Relaxed structures from a DFT study of the gas-phase ligand exchange RhCl3 + AlI3 → RhCl2I + AlClI2

They can include metastable forms and fragments. Learned potentials proposed many of the starting structures.

A free molecule (2 Cl, 1 I and 1 Rh atoms, triplet), relaxed in ωB97X-D3(BJ):
4
pbc="F F F"
Rh -0.303 0.146 -0.231
Cl -0.587 2.106 0.675
Cl -0.634 -1.509 -1.607
I 1.524 -0.743 1.163

A free molecule (2 Cl, 1 I and 1 Rh atoms, singlet), relaxed in ωB97X-D3(BJ):
4
pbc="F F F"
Rh 0.338 0.264 0.62
Cl 1.485 0.691 -1.158
Cl 0.068 -1.875 0.704
I -1.891 0.92 -0.166

The products' complex (1 Al, 3 Cl, 3 I and 1 Rh atoms, singlet), relaxed in ωB97X-D3(BJ):
8
pbc="F F F"
Rh 0.388 1.116 0.27
Cl -1.926 0.312 0.565
Cl 0.92 -0.94 1.679
Cl 2.516 1.745 0.172
Al -0.616 -1.39 0.237
I -0.328 3.08 -1.11
I -1.515 -3.621 -0.017
I 0.561 -0.303 -1.797

An intermediate (1 Al, 3 Cl, 3 I and 1 Rh atoms, singlet), relaxed in ωB97X-D3(BJ):
8
pbc="F F F"
Rh -0.304 -0.335 1.144
Cl -1.7 1.083 -0.334
Cl 0.9 -1.698 2.431
Cl -0.426 1.197 2.77
Al -0.102 0.24 -1.528
I 0.226 0.927 -3.826
I 1.751 0.755 0.192
I -0.345 -2.169 -0.849

The reactants' complex (1 Al, 3 Cl, 3 I and 1 Rh atoms, singlet), relaxed in ωB97X-D3(BJ):
8
pbc="F F F"
Rh 1.17 1.782 1.085
Cl 1.484 0.142 -0.339
Cl -0.285 0.968 2.429
Cl 0.232 3.262 -0.15
Al -0.442 -1.333 -0.683
I 0.528 -2.301 -2.725
I -2.298 0.244 -0.928
I -0.388 -2.763 1.311
